Relaxed point defects in SmNaCa2S4 (Cmmm)

Each is one defect in a periodic cell, named by the atoms that it adds and removes. Nearby atoms may have rearranged, and its site needn't be the most stable one. Unless it was free, the lattice is the bulk crystal's, which may come from another functional.

One S vacancy (Ca16Na8S31Sm8), relaxed in r2SCAN:
63
Lattice="0 8.0819 -8.0931 0 8.0819 8.0931 11.4403 16.1638 0" pbc="T T T"
Sm 0 8.082 -8.083
S 0 6.145 -6.07
Ca 8.582 18.185 -6.07
Sm 0 8.082 -4.056
S 2.916 12.12 -4.052
Na 0 4.04 -4.044
S 2.796 8.087 -4.049
Sm 5.72 12.124 -4.047
Na 5.72 16.165 -4.045
S 8.521 20.206 -4.046
S 8.644 24.251 -4.049
S 0 6.149 -2.032
Ca 2.857 6.061 -2.023
S 0 10.02 -2.041
Ca 2.858 10.104 -2.027
S 5.72 10.187 -2.024
Ca 2.857 14.143 -2.024
S 5.72 14.062 -2.024
Ca 8.582 18.186 -2.019
S 5.72 18.269 -2.023
S 5.72 22.144 -2.023
Ca 8.583 22.225 -2.023
Na 0 4.02 0.027
Sm 0 8.079 -0.005
S 2.8 8.083 -0.001
Na 5.72 8.083 -0.001
Na 0 12.122 -0.003
S 2.919 12.124 -0.001
Sm 5.72 12.125 0
S 8.521 12.124 -0.001
S 2.796 16.169 0.003
Na 5.72 16.164 -0.001
S 8.644 16.169 0.003
S 2.916 20.202 0.006
Sm 5.72 20.206 0.001
S 8.525 20.202 0.006
S 8.64 24.247 -0.001
S 0 6.142 2.023
Ca 2.86 6.063 2.023
S 0 10.017 2.023
Ca 2.858 10.103 2.023
S 5.72 10.187 2.023
Ca 2.857 14.147 2.023
S 5.72 14.062 2.023
Ca 8.584 14.147 2.023
Ca 2.867 18.178 2.023
Ca 8.574 18.178 2.023
S 5.72 18.267 2.023
S 5.72 22.145 2.023
Ca 8.58 22.226 2.023
Na 0 4.02 4.02
S 2.8 8.083 4.048
S 2.919 12.124 4.047
Sm 5.72 12.125 4.047
Na 5.72 16.164 4.048
S 8.525 20.202 4.041
S 8.64 24.247 4.048
Sm 0 8.079 4.051
S 0 6.149 6.079
S 0 10.02 6.087
Ca 2.858 10.104 6.074
Ca 8.582 18.186 6.066
Ca 8.583 22.225 6.069
